Relaxed surfaces of AgS3Ba3F3Cd (Pmm2)

Miller indices refer to the conventional cell with roughly a = 4.2 Å, b = 4.2 Å, c = 28.3 Å. A slab's termination, or an adsorbate's site, needn't be the most stable one. Unless it was free, the lattice is the bulk crystal's, which may come from another functional.

A (001) slab (4 Ag, 12 Ba, 4 Cd, 12 F and 12 S atoms), relaxed in r2SCAN with the first 34 atoms held:
44
Lattice="5.8973 0 0 -0.0016 5.8973 0 0 0 44.5554" pbc="T T F"
S 1.474 1.474 12.725
S 4.422 4.423 12.725
Ba 4.423 1.474 14.279
Ba 1.473 4.423 14.279
F 0 0 15.889
F 2.949 0 15.87
F -0.001 2.949 15.87
F 2.948 2.949 15.889
Ba 1.474 1.474 17.494
Ba 4.422 4.423 17.494
F 0 0 19.11
F 2.949 0 19.106
F -0.001 2.949 19.106
F 2.948 2.949 19.11
Ba 4.423 1.474 20.71
Ba 1.473 4.423 20.71
S 1.474 1.474 22.215
S 4.422 4.423 22.215
Ag 0 0 23.905
Ag 2.949 0 23.904
Ag -0.001 2.949 23.904
Ag 2.948 2.949 23.905
S 4.423 1.474 25.594
S 1.473 4.423 25.594
Ba 1.474 1.474 27.096
Ba 4.422 4.423 27.096
F 0 0 28.697
F 2.949 0 28.677
F -0.001 2.949 28.677
F 2.948 2.949 28.697
Ba 4.423 1.474 30.278
Ba 1.473 4.423 30.278
S 1.474 1.474 31.829
S 4.422 4.423 31.829
Ba 4.422 4.423 8.714
S 4.423 1.474 9.611
S 1.473 4.423 9.611
Cd 2.812 0.136 11.127
Cd 0.136 2.812 11.127
Cd 3.084 3.084 33.426
Cd 5.76 5.762 33.426
S 4.423 1.474 34.941
S 1.473 4.423 34.941
Ba 1.474 1.474 35.838

A (001) slab (2 Ag, 6 Ba, 2 Cd, 6 F and 6 S atoms), relaxed in r2SCAN with the first 14 atoms held:
22
Lattice="4.1706 0 0 0 4.1695 0 0 0 42.866" pbc="T T F"
F 0 0 12.693
F 2.085 2.085 12.673
Ba 2.085 0 14.273
S 0 2.085 15.824
Cd 0 0 17.377
S 2.085 0 18.93
Ba 0 2.085 20.651
S 2.085 0 22.37
Cd 2.085 2.085 23.924
S 0 2.085 25.476
Ba 2.085 0 27.03
F 0 0 28.64
F 2.085 2.085 28.621
Ba 0 2.085 30.245
Ag 0 0 7.88
Ag 2.085 2.085 7.881
S 2.085 0 9.551
Ba 0 2.085 11.128
F 0 0 31.824
F 2.085 2.085 31.819
Ba 2.085 0 33.467
S 0 2.085 34.755

A (111) slab (8 Ag, 24 Ba, 8 Cd, 24 F and 24 S atoms), relaxed in r2SCAN with the first 30 atoms held:
88
Lattice="5.8973 0 0 -2.9494 28.9061 0 0 0 27.3642" pbc="T T F"
S -1.472 16.726 11.649
F 0.002 3.839 11.81
F 2.951 3.859 11.812
Ba 1.476 18.272 11.808
Ba -1.472 21.471 12.135
Cd 2.951 8.519 12.289
Ba 1.476 24.67 12.464
S -1.472 26.167 12.617
S 4.426 0.622 12.962
Cd 0.002 15.032 12.957
Ba 1.477 2.116 13.115
Ba 4.426 5.281 13.439
F 0.002 19.704 13.436
F 2.951 19.724 13.438
S 1.477 6.824 13.598
F 0.002 22.924 13.767
F 2.951 22.928 13.767
S 4.426 9.914 13.915
Ba 1.477 11.626 14.09
S 4.426 13.336 14.265
Ag 0.002 27.697 14.256
Ag 2.951 27.697 14.256
S 1.477 16.425 14.582
F 2.952 3.539 14.743
F 0.003 3.558 14.745
Ba -1.472 17.971 14.741
Ba 1.477 21.17 15.069
Cd 0.003 8.218 15.223
Ba -1.472 24.369 15.397
S 1.477 25.866 15.55
F 2.33 23.442 7.743
Ba 1.928 11.216 7.966
S 3.281 13.86 8.002
S -1.027 10.618 8.485
F -1.118 21.694 8.499
S 1.472 17.703 8.648
F 2.697 4.062 8.829
F -0.2 4.491 8.849
Ag -0.101 28.08 8.842
Ag 2.844 28.078 8.843
Ba -1.578 24.217 8.933
Ba -1.449 18.491 9.025
Ba 1.432 21.577 9.078
Cd 1.849 15.369 9.218
S 1.371 26.242 9.268
S 1.38 0.951 9.475
Ba 4.403 2.769 9.838
Ba 1.441 5.523 10.265
Cd -0.382 9.152 10.329
F 2.958 20.045 10.51
F -0.005 19.998 10.588
Ba 4.28 12.858 10.652
F 0.052 23.206 10.72
F 2.882 23.156 10.748
S 4.376 7.057 10.82
S 1.7 10.331 11.14
S 1.31 13.819 11.283
Ag 1.343 27.846 11.262
Ag -1.601 28.109 11.259
Cd 3.002 14.781 15.849
S 1.493 0.323 15.888
Ba 4.45 1.72 16.051
Ba 1.517 4.807 16.346
Cd 0.073 14.866 16.279
F -0.052 19.491 16.443
F 2.976 19.421 16.454
S 4.42 6.615 16.653
Ba 4.353 11.227 16.73
F 2.939 22.669 16.741
F 0.004 22.614 16.826
S 1.387 9.698 16.86
S 1.528 13.004 16.978
Ag 0.042 27.272 17.434
Ag 2.985 27.282 17.418
S -1.576 16.222 17.467
F 0.073 3.17 17.859
F 3.036 3.192 17.857
Cd 2.376 7.732 17.881
Ba -1.526 20.904 18.113
Ba 1.361 18.249 18.16
Ba 1.495 24.188 18.224
S -1.454 25.422 18.426
S 4.466 0.053 18.751
Ba 1.536 1.174 18.807
F 1.883 20.699 18.788
Ba 4.572 4.899 19.156
F -0.636 18.982 19.379
S 1.677 6.019 19.46
